Relaxed structures: WMn2

In WMn2, every W atom was replaced by V, Cr or Zr. Each began in the structure of WMn2, and the atoms and the lattice relaxed within its symmetry.

WMn2 (Fd-3m), relaxed in PBEsol (VASP):
{"group": "Fd-3m", "origin": 2, "cell": {"a": 6.608}, "sites": [["Mn", "16d", 0, 0, 0.5], ["W", "8a", 0.125, 0.125, 0.125]]}

WMn2 (Fd-3m), relaxed in vdW-DF3-opt1 (Quantum ESPRESSO):
{"group": "Fd-3m", "origin": 2, "cell": {"a": 6.618}, "sites": [["Mn", "16d", 0, 0, 0.5], ["W", "8a", 0.125, 0.125, 0.125]]}

WMn2 (Fd-3m), relaxed in MS2 (VASP):
{"group": "Fd-3m", "origin": 2, "cell": {"a": 6.588}, "sites": [["Mn", "16d", 0, 0, 0.5], ["W", "8a", 0.125, 0.125, 0.125]]}

VMn2 (Fd-3m), relaxed in r2SCAN (VASP):
{"group": "Fd-3m", "origin": 2, "cell": {"a": 6.522}, "sites": [["Mn", "16d", 0, 0, 0.5], ["V", "8a", 0.125, 0.125, 0.125]]}

VMn2 (Fd-3m), relaxed in MS2 (VASP):
{"group": "Fd-3m", "origin": 2, "cell": {"a": 6.494}, "sites": [["Mn", "16d", 0, 0, 0.5], ["V", "8a", 0.125, 0.125, 0.125]]}

CrMn2 (Fd-3m), relaxed in r2SCAN (VASP):
{"group": "Fd-3m", "origin": 2, "cell": {"a": 6.414}, "sites": [["Cr", "8a", 0.125, 0.125, 0.125], ["Mn", "16d", 0, 0, 0.5]]}

CrMn2 (Fd-3m), relaxed in PBEsol (VASP):
{"group": "Fd-3m", "origin": 2, "cell": {"a": 6.395}, "sites": [["Cr", "8a", 0.125, 0.125, 0.125], ["Mn", "16d", 0, 0, 0.5]]}

CrMn2 (Fd-3m), relaxed in vdW-DF3-opt1 (Quantum ESPRESSO):
{"group": "Fd-3m", "origin": 2, "cell": {"a": 6.401}, "sites": [["Cr", "8a", 0.125, 0.125, 0.125], ["Mn", "16d", 0, 0, 0.5]]}

CrMn2 (Fd-3m), relaxed in MS2 (VASP):
{"group": "Fd-3m", "origin": 2, "cell": {"a": 6.382}, "sites": [["Cr", "8a", 0.125, 0.125, 0.125], ["Mn", "16d", 0, 0, 0.5]]}

ZrMn2 (Fd-3m), spin-polarized, relaxed in r2SCAN (VASP):
{"group": "Fd-3m", "origin": 2, "cell": {"a": 7.101}, "sites": [["Mn", "16d", 0, 0, 0.5], ["Zr", "8a", 0.125, 0.125, 0.125]]}

ZrMn2 (Fd-3m), spin-polarized, relaxed in MS2 (VASP):
{"group": "Fd-3m", "origin": 2, "cell": {"a": 6.977}, "sites": [["Mn", "16d", 0, 0, 0.5], ["Zr", "8a", 0.125, 0.125, 0.125]]}

CrMn2 (Fd-3m), held on the lattice of WMn2, spin-polarized, relaxed in r2SCAN (VASP):
{"group": "Fd-3m", "origin": 2, "cell": {"a": 6.633}, "sites": [["Cr", "8a", 0.125, 0.125, 0.125], ["Mn", "16d", 0, 0, 0.5]]}

CrMn2 (Fd-3m), held on the lattice of WMn2, spin-polarized, relaxed in PBEsol (VASP):
{"group": "Fd-3m", "origin": 2, "cell": {"a": 6.608}, "sites": [["Cr", "8a", 0.125, 0.125, 0.125], ["Mn", "16d", 0, 0, 0.5]]}

CrMn2 (Fd-3m), held on the lattice of WMn2, spin-polarized, relaxed in MS2 (VASP) (doubtful):
{"group": "Fd-3m", "origin": 2, "cell": {"a": 6.588}, "sites": [["Cr", "8a", 0.125, 0.125, 0.125], ["Mn", "16d", 0, 0, 0.5]]}
